Relaxed structures from a DFT study of F in place of O at the head-to-tail 90° domain wall on (101) in tetragonal PbTiO3

They can include metastable forms and reference structures, such as a clean host or a free molecule. Learned potentials proposed many of the starting structures, and made any amorphous part.

The defect with the wall at one place (FO155Pb52Ti52, charge +1), relaxed in r2SCAN+rVV10:
260
Lattice="5.7218 7.7498 0 -5.7218 7.7498 0 3.587 -0.0001 37.0891" pbc="T T T"
O -4.171 5.814 0.41
O 1.55 5.814 0.407
O -4.172 9.69 0.408
O 1.55 9.688 0.408
O -1.301 1.939 0.466
O -1.301 5.814 0.466
O -1.301 9.69 0.466
O -1.3 13.564 0.465
O 0.145 3.877 1.835
O 0.145 7.752 1.835
O 5.867 7.752 1.835
O 0.146 11.627 1.835
Ti -0.043 1.94 2.102
Ti -0.043 5.814 2.102
Ti -0.043 9.689 2.102
Ti -0.042 13.564 2.102
Pb 2.721 3.877 2.234
Pb -3.001 7.752 2.234
Pb 2.721 7.752 2.234
Pb 2.721 11.627 2.234
O 1.494 1.94 3.276
O -1.367 5.814 3.288
O 1.494 5.814 3.276
O 4.355 5.814 3.287
O -1.367 9.689 3.288
O 1.494 9.689 3.276
O 4.355 9.689 3.288
O 1.493 13.564 3.276
O 2.81 3.877 4.694
O -2.912 7.752 4.694
O 2.81 7.752 4.694
O 2.81 11.626 4.694
Ti -3.16 5.814 4.965
Ti 2.562 5.814 4.965
Ti -3.16 9.689 4.965
Ti 2.562 9.689 4.965
Pb -0.415 3.876 5.077
Pb -0.415 7.751 5.077
Pb 5.306 7.751 5.077
Pb -0.415 11.626 5.077
O 1.252 1.939 6.143
O -1.601 5.814 6.137
O 1.252 5.814 6.143
O 4.121 5.814 6.137
O -1.601 9.689 6.137
O 1.252 9.689 6.143
O 4.121 9.689 6.137
O 1.252 13.564 6.143
O -0.294 3.876 7.561
O -0.294 7.751 7.562
O 5.428 7.751 7.561
O -0.293 11.626 7.562
Ti -0.55 1.938 7.822
Ti -0.55 5.814 7.822
Ti -0.55 9.689 7.822
Ti -0.55 13.563 7.822
Pb 2.191 3.876 7.937
Pb -3.531 7.751 7.936
Pb 2.191 7.751 7.937
Pb 2.191 11.626 7.936
O 1.019 1.939 8.996
O -1.858 5.813 9.004
O 1.019 5.813 8.996
O 3.865 5.813 9.005
O -1.857 9.689 9.005
O 1.019 9.688 8.996
O 3.865 9.688 9.005
O 1.019 13.563 8.995
O 2.327 3.876 10.421
O -3.395 7.751 10.421
O 2.327 7.75 10.421
O 2.327 11.625 10.421
Ti 2.082 1.938 10.677
Ti 2.082 5.813 10.678
Ti 2.082 9.688 10.677
Ti 2.082 13.563 10.676
Pb -0.907 3.875 10.781
Pb 4.815 7.75 10.782
Pb -0.906 7.751 10.781
Pb -0.907 11.625 10.782
O -2.074 5.813 11.848
O -2.075 9.688 11.849
O 3.647 9.688 11.849
O 0.77 1.938 11.867
O 0.77 5.813 11.867
O 3.647 5.813 11.85
O 0.77 9.688 11.867
O 0.771 13.563 11.866
O -0.749 3.875 13.258
O -0.749 7.75 13.258
O 4.973 7.75 13.259
O -0.749 11.625 13.259
Ti -0.933 5.812 13.525
Ti 4.789 5.812 13.527
Ti -0.932 9.687 13.526
Ti 4.79 9.687 13.526
Pb 1.808 3.875 13.602
Pb 1.808 7.749 13.602
Pb -3.914 7.75 13.6
Pb 1.808 11.624 13.6
O 0.581 1.939 14.67
O -2.29 5.812 14.726
O 0.58 5.812 14.672
O 3.434 5.812 14.732
O -2.289 9.688 14.729
O 0.581 9.686 14.67
O 3.433 9.687 14.729
O 0.582 13.562 14.671
O 1.975 3.875 16.095
O 1.975 7.749 16.095
O -3.749 7.75 16.094
O 1.973 11.624 16.094
Ti 2.168 1.938 16.335
Ti 2.167 5.812 16.34
Ti 2.168 9.686 16.335
Ti 2.164 13.562 16.332
Pb -0.592 3.88 16.45
Pb -0.592 7.743 16.45
Pb 5.129 7.75 16.452
Pb -0.593 11.623 16.452
O 0.619 1.937 17.52
O -2.242 5.812 17.536
O 0.621 5.812 17.525
O 3.479 5.812 17.55
O -2.24 9.687 17.541
O 0.62 9.687 17.52
O 3.482 9.686 17.541
O 0.618 13.562 17.521
O -0.708 3.876 18.936
O -0.708 7.747 18.937
O 5.013 7.749 18.941
O -0.708 11.624 18.941
Ti -0.452 5.812 19.195
Ti 5.266 5.812 19.186
Ti -0.457 9.681 19.179
Ti 5.265 9.692 19.179
Pb 2.527 3.878 19.291
Pb -3.192 7.746 19.278
Pb 2.527 7.745 19.291
Pb 2.53 11.627 19.278
O 0.844 1.941 20.377
O -2.025 5.812 20.369
O 0.854 5.811 20.387
O 3.703 5.812 20.395
O -2.021 9.692 20.374
O 0.844 9.683 20.377
O 3.701 9.682 20.374
O 0.848 13.562 20.374
O 2.392 3.889 21.804
O 2.391 7.735 21.804
O -3.355 7.755 21.784
O 2.367 11.619 21.784
Ti 2.638 1.942 22.033
Ti 2.638 9.682 22.033
Ti 2.618 13.562 22.033
Ti 2.645 5.812 22.054
Pb 5.636 7.805 22.084
Pb -0.086 11.57 22.084
Pb -0.111 3.89 22.151
Pb -0.111 7.734 22.151
O 1.052 1.944 23.207
O -1.797 5.812 23.218
O 1.076 5.812 23.222
O -1.792 9.676 23.234
O 1.052 9.68 23.207
O 3.929 9.697 23.234
O 1.042 13.562 23.208
O 3.983 5.813 23.278
O -0.273 3.877 24.631
O -0.273 7.747 24.63
O 5.453 7.744 24.627
O -0.269 11.63 24.626
Ti 5.462 5.813 24.681
Ti -0.026 5.812 24.9
Ti -0.031 9.697 24.877
Ti 5.691 9.677 24.877
Pb 2.881 3.814 25.044
Pb -2.746 7.76 24.994
Pb 2.881 7.812 25.045
Pb 2.977 11.614 24.995
O 4.139 5.812 26.048
F 1.215 13.562 26.007
O 1.28 1.944 26.06
O -1.607 5.812 26.062
O 1.282 5.813 26.079
O -1.599 9.679 26.051
O 1.28 9.68 26.06
O 4.123 9.695 26.052
O 2.84 3.868 27.481
O -2.893 7.733 27.475
O 2.84 7.758 27.482
O 2.829 11.643 27.475
Ti 3.09 1.919 27.762
Ti 3.085 5.813 27.758
Ti 3.091 9.707 27.762
Ti 3.131 13.563 27.794
Pb 0.356 3.868 27.898
Pb 0.356 7.759 27.898
Pb 6.051 7.767 27.903
Pb 0.329 11.61 27.903
O 1.532 1.929 28.921
O 1.544 5.813 28.929
O 4.404 5.813 28.921
O -1.312 9.682 28.923
O 1.532 9.697 28.921
O 4.409 9.694 28.924
O 1.53 13.563 28.897
O -1.291 5.813 28.96
O 5.968 7.751 30.34
O 0.246 11.626 30.34
O 0.261 3.873 30.36
O 0.262 7.754 30.361
Ti 0.506 5.813 30.64
Ti 6.224 5.813 30.622
Ti 0.504 9.687 30.641
Ti 6.225 9.69 30.641
Pb 3.478 3.88 30.763
Pb 3.478 7.747 30.763
Pb -2.241 7.755 30.777
Pb 3.48 11.622 30.777
O 1.824 1.931 31.802
O -1.048 5.813 31.805
O 1.826 5.813 31.803
O 4.669 5.813 31.791
O -1.052 9.691 31.799
O 1.824 9.697 31.802
O 4.669 9.686 31.799
O 1.821 13.563 31.785
O 3.377 3.876 33.224
O -2.342 7.751 33.227
O 3.377 7.751 33.224
O 3.38 11.627 33.227
Ti 3.617 1.941 33.51
Ti 3.616 5.814 33.503
Ti 3.617 9.687 33.509
Ti 3.622 13.564 33.511
Pb 0.879 3.877 33.626
Pb 6.599 7.75 33.626
Pb 0.879 7.75 33.626
Pb 0.877 11.628 33.626
O 2.064 1.939 34.665
O -0.78 5.814 34.683
O 2.064 5.814 34.664
O 4.94 5.814 34.674
O -0.782 9.691 34.679
O 2.063 9.689 34.665
O 4.94 9.687 34.679
O 2.063 13.564 34.662
O 0.749 3.876 36.078
O 0.749 7.752 36.078
O 6.471 7.751 36.076
O 0.749 11.627 36.077
Ti 0.921 5.814 36.369
Ti 6.645 5.814 36.368
Ti 0.922 9.689 36.369
Ti 6.644 9.689 36.369
Pb 3.894 3.878 36.46
Pb -1.827 7.753 36.461
Pb 3.894 7.75 36.46
Pb 3.895 11.625 36.461

The defect with the wall at one place (FO155Pb52Ti52, charge +1), relaxed in r2SCAN+rVV10:
260
Lattice="5.7218 7.7498 0 -5.7218 7.7498 0 2.1353 -0.0001 37.0891" pbc="T T T"
O 1.1 1.94 0.402
O 1.1 5.813 0.4
O 1.1 9.687 0.402
O 1.099 13.563 0.401
O -1.754 5.813 0.461
O 3.97 5.813 0.456
O -1.752 9.688 0.459
O 3.97 9.688 0.459
O -0.295 3.876 1.826
O -0.295 7.75 1.826
O 5.427 7.751 1.825
O -0.294 11.625 1.825
Ti -0.49 1.94 2.067
Ti -0.493 5.813 2.066
Ti -0.49 9.686 2.067
Ti -0.488 13.563 2.064
Pb 2.269 3.874 2.18
Pb -3.453 7.749 2.189
Pb 2.269 7.752 2.18
Pb 2.269 11.626 2.189
O 1.057 5.813 3.248
O 1.056 1.935 3.254
O -1.8 5.813 3.278
O 3.918 5.813 3.266
O -1.804 9.688 3.272
O 1.056 9.691 3.254
O 3.918 9.687 3.273
O 1.058 13.563 3.253
O 2.382 3.874 4.666
O -3.338 7.75 4.675
O 2.382 7.752 4.666
O 2.383 11.626 4.674
Ti -3.597 5.813 4.925
Ti 2.119 5.813 4.908
Ti -3.593 9.691 4.917
Ti 2.128 9.685 4.918
Pb -0.853 3.887 5.033
Pb -0.853 7.738 5.033
Pb 4.87 7.759 5.001
Pb -0.852 11.617 5.001
O 0.83 1.931 6.116
O -2.035 5.813 6.123
O 0.826 5.812 6.106
O 3.691 5.813 6.088
O -2.027 9.685 6.106
O 0.829 9.695 6.116
O 3.694 9.691 6.106
O 0.821 13.563 6.11
O -0.715 3.874 7.543
O 5.016 7.748 7.513
O -0.715 7.751 7.542
O -0.705 11.628 7.514
Ti 4.72 5.813 7.727
Ti -0.97 1.93 7.763
Ti -0.995 5.813 7.802
Pb -3.946 7.79 7.844
Ti -0.97 9.696 7.762
Pb 1.776 11.585 7.845
Pb 1.763 3.894 7.893
Pb 1.763 7.732 7.894
O 3.442 5.813 8.938
O 0.582 13.564 8.938
O 0.608 1.921 8.951
O -2.278 5.813 9.01
O 0.594 5.813 8.956
O -2.263 9.684 8.967
O 0.609 9.703 8.951
O 3.458 9.692 8.968
O 1.887 3.877 10.376
O -3.772 7.733 10.393
O 1.887 7.749 10.378
O 1.948 11.643 10.393
Ti 1.586 13.563 10.502
Ti 1.666 1.924 10.623
Ti 1.665 9.702 10.624
Pb -1.26 3.765 10.709
Ti 1.615 5.813 10.652
Pb -1.261 7.86 10.708
Pb 4.377 7.724 10.752
Pb -1.344 11.652 10.752
O 0.348 1.94 11.799
F -2.529 5.812 11.828
O 0.291 5.812 11.815
O 3.2 5.813 11.812
O -2.487 9.703 11.79
O 0.348 9.685 11.8
O 3.235 9.673 11.791
O 0.362 13.564 11.771
O -1.213 3.891 13.188
O -1.214 7.735 13.188
O 4.524 7.749 13.229
O -1.197 11.627 13.228
Ti 4.268 5.813 13.505
Ti -1.438 9.682 13.49
Ti 4.284 9.693 13.49
Pb 1.344 3.834 13.631
Ti -1.337 5.813 13.561
Pb -4.42 7.735 13.62
Pb 1.344 7.792 13.631
Pb 1.302 11.64 13.619
O -2.727 5.812 14.648
O 0.119 1.951 14.653
O 0.122 5.813 14.693
O 2.963 5.813 14.682
O -2.759 9.693 14.655
O 0.119 9.674 14.652
O 2.962 9.683 14.655
O 0.123 13.563 14.655
O 1.418 3.877 16.089
O 1.418 7.749 16.088
O -4.313 7.751 16.08
O 1.409 11.624 16.08
Ti 1.166 1.937 16.369
Ti 1.193 5.813 16.4
Ti 1.166 9.688 16.369
Ti 1.163 13.563 16.366
Pb -1.815 3.876 16.5
Pb -1.815 7.75 16.5
Pb 3.921 7.759 16.5
Pb -1.801 11.616 16.499
O -0.153 1.936 17.533
O -2.996 5.813 17.525
O -0.141 5.813 17.548
O 2.731 5.813 17.543
O -2.999 9.685 17.529
O -0.153 9.69 17.533
O 2.723 9.69 17.529
O -0.151 13.562 17.534
O -1.703 3.875 18.957
O -1.703 7.75 18.957
O 4.02 7.751 18.959
O -1.702 11.625 18.958
Ti -1.936 5.813 19.239
Ti 3.79 5.813 19.248
Ti -1.938 9.688 19.24
Ti 3.784 9.687 19.24
Pb 0.801 3.874 19.361
Pb 0.801 7.751 19.361
Pb 6.527 7.752 19.359
Pb 0.805 11.623 19.359
O 2.46 1.937 20.41
O -0.386 5.813 20.4
O 2.463 5.813 20.415
O 5.341 5.813 20.398
O -0.385 9.687 20.397
O 2.46 9.688 20.41
O 5.337 9.688 20.397
O 2.461 13.563 20.408
O 0.934 3.875 21.81
O 0.935 7.751 21.81
O 6.657 7.75 21.808
O 0.935 11.625 21.808
Ti 0.764 1.938 22.1
Ti 0.765 5.813 22.101
Ti 0.764 9.688 22.1
Ti 0.766 13.563 22.101
Pb 3.514 3.875 22.193
Pb -2.206 7.75 22.192
Pb 3.514 7.751 22.193
Pb 3.516 11.626 22.192
O 2.271 1.938 23.228
O 2.272 5.813 23.23
O 2.272 9.688 23.228
O 2.273 13.563 23.228
O -0.6 5.813 23.288
O 5.123 5.813 23.287
O -0.6 9.688 23.287
O 5.122 9.688 23.287
O 3.674 3.876 24.654
O -2.048 7.751 24.654
O 3.674 7.751 24.654
O 3.674 11.626 24.654
Ti -1.864 5.813 24.922
Ti 3.858 5.813 24.922
Ti -1.864 9.688 24.922
Ti 3.858 9.688 24.922
Pb 1.092 3.876 25.054
Pb 1.092 7.75 25.054
Pb 6.814 7.751 25.054
Pb 1.092 11.626 25.054
O 2.323 1.938 26.095
O -0.538 5.813 26.108
O 2.323 5.813 26.096
O 5.184 5.813 26.107
O -0.538 9.688 26.107
O 2.322 9.688 26.095
O 5.184 9.688 26.107
O 2.322 13.563 26.095
O 1.004 3.876 27.512
O 1.004 7.751 27.512
O 6.725 7.751 27.512
O 1.003 11.626 27.512
Ti 1.25 1.939 27.784
Ti 1.25 5.813 27.784
Ti 1.25 9.688 27.784
Ti 1.25 13.563 27.784
Pb 4.227 3.876 27.897
Pb -1.495 7.751 27.897
Pb 4.227 7.751 27.896
Pb 4.227 11.626 27.897
O 2.56 1.938 28.962
O -0.308 5.813 28.956
O 2.56 5.813 28.962
O 5.413 5.813 28.955
O -0.309 9.688 28.955
O 2.56 9.688 28.962
O 5.413 9.688 28.955
O 2.56 13.563 28.962
O 4.105 3.876 30.38
O -1.616 7.751 30.38
O 4.105 7.751 30.38
O 4.105 11.626 30.38
Ti -1.361 5.813 30.642
Ti 4.361 5.813 30.641
Ti -1.361 9.688 30.641
Ti 4.361 9.688 30.641
Pb 1.62 3.876 30.756
Pb 1.62 7.751 30.756
Pb 7.342 7.751 30.756
Pb 1.62 11.626 30.756
O 2.792 1.939 31.814
O -0.053 5.813 31.823
O 2.792 5.814 31.814
O 5.669 5.814 31.823
O -0.053 9.688 31.823
O 2.792 9.688 31.814
O 5.668 9.689 31.823
O 2.792 13.563 31.814
O 1.485 3.876 33.24
O 1.485 7.751 33.24
O 7.207 7.751 33.24
O 1.485 11.626 33.24
Ti 1.73 1.938 33.497
Ti 1.73 5.813 33.496
Ti 1.73 9.688 33.497
Ti 1.73 13.563 33.497
Pb 4.719 3.876 33.602
Pb -1.003 7.75 33.602
Pb 4.719 7.751 33.602
Pb 4.719 11.626 33.602
O 3.042 1.939 34.686
O 0.166 5.813 34.669
O 3.042 5.813 34.685
O 5.887 5.813 34.667
O 0.165 9.688 34.668
O 3.042 9.688 34.686
O 5.888 9.689 34.668
O 3.042 13.563 34.686
O 4.564 3.876 36.078
O -1.158 7.751 36.078
O 4.564 7.751 36.078
O 4.564 11.626 36.079
Ti -0.975 5.813 36.347
Ti 4.748 5.813 36.345
Ti -0.974 9.687 36.347
Ti 4.748 9.689 36.347
Pb 2.009 3.875 36.421
Pb 2.009 7.75 36.42
Pb 7.73 7.751 36.422
Pb 2.008 11.625 36.422

The defect with the wall at one place (FO155Pb52Ti52, charge +1), relaxed in r2SCAN+rVV10 with forces of up to 0.10 eV/Å left:
260
Lattice="5.7218 7.7498 0 -5.7218 7.7498 0 3.587 -0.0001 37.0891" pbc="T T T"
O -4.194 5.813 0.417
O 1.528 5.813 0.418
O -4.194 9.688 0.418
O 1.528 9.688 0.418
O -1.325 1.938 0.476
O -1.326 5.813 0.477
O -1.325 9.688 0.476
O -1.325 13.563 0.475
O 0.126 3.876 1.843
O 0.126 7.751 1.843
O 5.848 7.751 1.843
O 0.126 11.626 1.843
Ti -0.066 1.939 2.092
Ti -0.067 5.813 2.092
Ti -0.066 9.688 2.092
Ti -0.065 13.563 2.091
Pb 2.696 3.876 2.215
Pb -3.025 7.751 2.216
Pb 2.696 7.751 2.215
Pb 2.696 11.626 2.216
O 1.475 1.938 3.275
O -1.384 5.813 3.292
O 1.475 5.813 3.276
O 4.338 5.813 3.29
O -1.384 9.688 3.291
O 1.475 9.688 3.275
O 4.338 9.688 3.291
O 1.475 13.563 3.275
O 2.793 3.876 4.694
O -2.929 7.751 4.694
O 2.793 7.751 4.694
O 2.793 11.626 4.694
Ti -3.185 5.813 4.949
Ti 2.535 5.814 4.949
Ti -3.186 9.689 4.949
Ti 2.535 9.688 4.949
Pb 5.278 7.752 5.048
Pb -0.444 11.625 5.048
Pb -0.444 3.877 5.053
Pb -0.444 7.75 5.053
O 1.232 1.938 6.138
O -1.623 5.813 6.133
O 1.233 5.813 6.141
O 4.1 5.813 6.127
O -1.622 9.687 6.13
O 1.232 9.688 6.138
O 4.1 9.689 6.13
O 1.232 13.563 6.137
O -0.317 3.876 7.56
O -0.317 7.751 7.56
O 5.404 7.751 7.555
O -0.318 11.626 7.555
Ti -0.583 1.937 7.802
Ti -0.583 5.814 7.808
Ti -0.583 9.69 7.801
Ti -0.585 13.563 7.797
Pb 2.156 3.88 7.911
Pb 2.155 7.746 7.911
Pb -3.565 7.753 7.898
Pb 2.157 11.624 7.898
O 0.991 1.935 8.983
O -1.885 5.813 9.002
O 0.99 5.814 8.989
O 3.835 5.813 8.989
O -1.888 9.684 8.994
O 0.991 9.691 8.983
O 3.834 9.692 8.994
O 0.991 13.563 8.981
O 2.292 3.873 10.417
O -3.421 7.746 10.406
O 2.292 7.754 10.417
O 2.301 11.631 10.405
Ti 2.056 1.932 10.646
Ti 2.056 9.695 10.646
Ti 2.045 13.563 10.636
Pb -0.926 3.862 10.741
Ti 2.049 5.813 10.664
Pb -0.926 7.765 10.741
Pb 4.792 7.741 10.753
Pb -0.93 11.635 10.753
O 0.739 1.944 11.848
O 3.614 5.813 11.823
O -2.108 9.675 11.827
O 0.739 9.683 11.847
O 3.614 9.702 11.827
O 0.734 13.563 11.829
O -2.102 5.813 11.856
O 0.742 5.813 11.869
O -0.754 3.888 13.246
O -0.754 7.739 13.246
O 4.921 7.756 13.23
O -0.801 11.621 13.23
Pb 1.844 3.804 13.521
Ti -0.965 5.813 13.454
Ti 4.769 5.813 13.508
Pb 1.844 7.824 13.521
Ti -0.932 9.691 13.494
Ti 4.79 9.686 13.494
Pb -3.894 7.736 13.581
Pb 1.828 11.641 13.581
O 0.555 1.934 14.643
O 0.555 9.692 14.643
O 0.557 13.563 14.632
O -2.301 5.813 14.682
O 0.615 5.813 14.7
O 3.407 5.813 14.702
O -2.324 9.675 14.68
O 3.398 9.701 14.68
O 1.968 3.872 16.065
Ti 1.912 5.814 16.106
O -3.777 7.745 16.053
O 1.968 7.754 16.065
O 1.945 11.631 16.053
Ti 2.157 1.95 16.311
Ti 2.157 9.676 16.311
Ti 2.156 13.563 16.324
Pb 5.159 7.756 16.429
Pb -0.562 11.62 16.429
Pb -0.656 3.813 16.465
Pb -0.657 7.814 16.464
O 0.598 1.929 17.481
O -2.253 5.813 17.509
O 0.619 5.813 17.481
F 3.424 5.813 17.471
O -2.251 9.668 17.503
O 0.598 9.697 17.481
O 3.471 9.708 17.503
O 0.589 13.563 17.491
O -0.704 3.87 18.905
O 5.002 7.734 18.897
O -0.704 7.756 18.905
O -0.72 11.641 18.898
Ti -0.464 5.813 19.186
Ti 5.295 5.813 19.219
Ti -0.461 9.703 19.188
Ti 5.26 9.672 19.188
Pb 2.506 3.863 19.321
Pb -3.19 7.758 19.319
Pb 2.505 7.762 19.322
Pb 2.532 11.618 19.319
O 3.699 5.813 20.33
O 0.854 1.931 20.353
O -2.008 5.813 20.358
O 0.85 5.813 20.352
O -2.019 9.695 20.351
O 0.854 9.694 20.352
O 3.703 9.681 20.352
O 0.87 13.563 20.387
O 2.398 3.875 21.766
O -3.31 7.753 21.786
O 2.398 7.75 21.766
O 2.412 11.623 21.786
Ti 2.65 5.813 22.046
Ti 2.651 1.936 22.062
Ti 2.651 9.689 22.062
Ti 2.654 13.562 22.062
Pb -0.098 3.878 22.188
Pb -0.098 7.747 22.188
Pb 5.626 7.754 22.201
Pb -0.096 11.621 22.201
O 1.092 1.94 23.224
O -1.754 5.813 23.232
O 1.092 5.812 23.218
O 3.963 5.812 23.215
O -1.757 9.695 23.23
O 1.092 9.685 23.224
O 3.965 9.68 23.23
O 1.097 13.562 23.231
O -0.212 3.875 24.648
O -0.212 7.75 24.648
O 5.512 7.75 24.65
O -0.209 11.625 24.65
Ti 0.035 5.812 24.923
Ti 5.762 5.812 24.93
Ti 0.036 9.686 24.928
Ti 5.758 9.689 24.928
Pb 3.01 3.877 25.054
Pb -2.711 7.749 25.055
Pb 3.01 7.748 25.055
Pb 3.011 11.626 25.055
O 1.348 1.939 26.1
O -1.525 5.812 26.092
O 1.347 5.812 26.095
O 4.197 5.812 26.09
O -1.525 9.688 26.093
O 1.348 9.685 26.1
O 4.197 9.687 26.093
O 1.349 13.562 26.104
O 2.892 3.876 27.517
O 2.892 7.75 27.517
O -2.829 7.75 27.518
O 2.892 11.624 27.519
Ti 3.142 1.938 27.791
Ti 3.142 5.812 27.79
Ti 3.141 9.687 27.791
Ti 3.142 13.562 27.791
Pb 0.395 3.876 27.916
Pb 0.395 7.749 27.916
Pb 6.117 7.751 27.917
Pb 0.396 11.624 27.917
O 1.578 1.938 28.959
O -1.271 5.813 28.967
O 1.579 5.813 28.958
O 4.452 5.813 28.966
O -1.271 9.688 28.967
O 1.578 9.687 28.959
O 4.451 9.687 28.967
O 1.579 13.562 28.96
O 0.272 3.875 30.385
O 0.273 7.75 30.385
O 5.995 7.75 30.385
O 0.273 11.625 30.385
Ti 0.523 5.813 30.653
Ti 6.246 5.813 30.654
Ti 0.524 9.687 30.654
Ti 6.245 9.688 30.654
Pb 3.503 3.875 30.773
Pb -2.219 7.75 30.773
Pb 3.503 7.75 30.773
Pb 3.503 11.625 30.773
O 1.834 1.938 31.831
O -1.042 5.813 31.824
O 1.834 5.813 31.831
O 4.68 5.813 31.824
O -1.042 9.688 31.824
O 1.834 9.687 31.831
O 4.68 9.688 31.824
O 1.834 13.563 31.831
O 3.371 3.876 33.249
O -2.35 7.75 33.249
O 3.371 7.75 33.249
O 3.371 11.625 33.249
Ti 3.613 1.938 33.513
Ti 3.613 5.813 33.513
Ti 3.613 9.688 33.513
Ti 3.613 13.563 33.513
Pb 0.878 3.876 33.623
Pb 0.878 7.75 33.623
Pb 6.6 7.751 33.623
Pb 0.878 11.625 33.623
O 2.05 1.938 34.681
O -0.796 5.813 34.698
O 2.05 5.813 34.681
O 4.926 5.813 34.698
O -0.796 9.688 34.699
O 2.05 9.688 34.681
O 4.926 9.688 34.698
O 2.05 13.563 34.681
O 0.724 3.876 36.092
O 0.724 7.75 36.092
O 6.446 7.75 36.092
O 0.724 11.625 36.092
Pb 3.887 3.876 36.448
Ti 0.905 5.813 36.367
Ti 6.627 5.813 36.367
Pb -1.835 7.751 36.447
Pb 3.887 7.751 36.448
Ti 0.905 9.688 36.367
Ti 6.627 9.688 36.367
Pb 3.887 11.625 36.447
